Relaxed surfaces of VPO5 (Cc)

Miller indices refer to the conventional cell with roughly a = 7.2 Å, b = 6.9 Å, c = 7.2 Å, beta = 116.9°. A slab's termination, or an adsorbate's site, needn't be the most stable one. Unless it was free, the lattice is the bulk crystal's, which may come from another functional.

A (111) slab (40 O, 8 P and 8 V atoms), relaxed in r2SCAN with the first 24 atoms held:
56
Lattice="5.0168 0 0 2.5192 9.7268 0 0 0 28.5231" pbc="T T F"
P 4.702 4.161 12.168
O 5.742 7.203 12.354
O 6.109 4.615 12.538
O 4.807 9.52 12.501
O 4.574 2.694 12.58
O 3.288 7.586 12.554
V 3.204 1.423 12.799
O 3.65 5.01 12.888
V 2.141 6.143 12.928
P 4.658 8.091 13.008
O 2.276 2.146 13.841
O 4.316 0.524 13.987
O 1.942 6.3 14.479
O 4.763 8.043 14.536
P 4.493 0.436 15.522
O 5.534 3.477 15.707
O 0.883 0.89 15.891
O 3.079 3.861 15.908
O 4.598 5.795 15.854
O 6.885 8.696 15.934
O 3.442 1.285 16.242
V 5.515 7.425 16.153
V 1.932 2.418 16.282
P 4.45 4.366 16.362
O 4.501 8.178 7.011
P 4.682 7.889 8.427
O 4.393 6.284 8.689
O 3.394 1.118 8.922
O 2.551 3.465 9.004
O 6.071 8.2 9.055
O 0.931 1.506 9.186
O 3.643 8.561 9.401
V 3.422 5.033 9.5
V 7.228 9.678 9.525
P 2.311 2.007 9.581
O 2.438 5.809 10.443
O 4.581 4.287 10.613
O 4.538 0.116 11.074
O 2.491 2.066 11.103
O 4.596 8.185 17.159
O 6.609 6.516 17.352
O 1.769 2.574 17.828
O 4.455 4.334 17.89
P 1.852 6.47 18.906
O 3.261 6.9 19.216
O 1.652 4.957 19.3
O 2.948 9.536 19.298
O 3.036 0.256 19.5
V 5.187 3.852 19.476
O 4.766 2.132 19.579
O 5.82 7.308 19.607
V 4.364 8.518 19.803
P 4.402 0.654 20.133
O 4.314 4.549 20.549
O 4.22 8.483 21.336
O 4.513 0.61 21.586

A (110) slab (30 O, 6 P and 6 V atoms), relaxed in r2SCAN with the first 16 atoms held:
42
Lattice="5.0168 0 0 2.3105 6.8751 0 0 0 28.8167" pbc="T T F"
O 2.287 3.331 12.025
O 2.276 6.039 12.047
O 3.223 1.237 13.027
O 0.769 1.67 13.015
O 4.316 4.695 12.966
P 2.139 2.332 13.165
V 4.638 0.592 14.046
P 4.493 5.367 14.348
O 5.9 5.943 14.45
O 2.244 3.035 14.521
O 3.442 6.459 14.563
O 4.44 1.486 15.323
O 4.365 4.287 15.424
V 2.996 3.284 16.235
O 2.079 1.715 16.77
O 2.067 4.423 16.792
O 2.379 5.215 7.424
O 4.515 6.101 8.062
O 3.445 3.015 8.193
O 6.009 3.278 8.216
P 2.305 4.06 8.385
V 4.771 2.246 9.189
P 2.278 0.016 9.352
O 3.636 0.723 9.447
O 1.156 1.057 9.531
O 2.375 4.594 9.841
O 4.625 3.044 10.537
O 4.5 5.938 10.594
V 3.208 4.932 11.427
O 0.491 0.007 17.558
O 5.252 6.381 17.627
P 1.884 0.6 17.76
O 4.087 2.995 17.766
V 6.773 5.68 18.512
P 4.325 3.749 19.078
O 1.913 1.176 19.224
O 5.776 4.216 19.16
O 3.34 4.902 19.241
O 6.498 6.7 19.932
O 4.124 2.783 20.279
V 3.246 1.196 20.45
O 2.702 0.978 21.901

A (11-1) slab (30 O, 6 P and 6 V atoms), relaxed in r2SCAN with the first 22 atoms held:
42
Lattice="5.0168 0 0 2.1019 7.0833 0 0 0 30.2599" pbc="T T F"
O 1.34 3.69 11.675
O 3.798 3.231 11.936
O 2.287 6.751 11.885
P 2.392 2.735 12.247
P 2.139 6.773 13.401
O 5.786 6.18 13.733
O 2.264 2.654 13.769
O 5.159 1.12 13.937
O 3.223 5.867 14.032
O 4.982 3.672 14.694
V 0.894 2.453 15.043
V 4.638 6.071 15.221
O 2.338 0.507 15.57
O 2.006 3.29 16.276
O 6.148 5.669 16.28
O 4.994 1.646 16.491
O 3.589 5.21 16.542
P 2.183 4.714 16.852
P 4.845 1.668 18.007
O 3.475 1.076 18.339
O 2.055 4.633 18.375
O 0.912 0.763 18.638
O 2.639 4.827 7.215
P 2.479 4.859 8.657
O 6.109 4.433 9.21
O 2.739 6.324 9.268
O 3.509 3.948 9.443
O 5.239 1.683 10.062
V 1.054 0.427 10.52
V 4.88 4.191 10.576
O 4.649 5.714 10.972
O 2.272 1.305 11.599
O 4.932 3.081 18.634
O 4.764 5.613 19.253
V 5.771 4.453 19.583
V 2.282 0.908 19.913
O 2.008 2.431 20.293
O 3.775 0.485 20.88
O 1.613 5.151 20.949
O 3.281 7.013 21.057
P 6.897 6.625 21.607
O 6.76 6.562 23.051
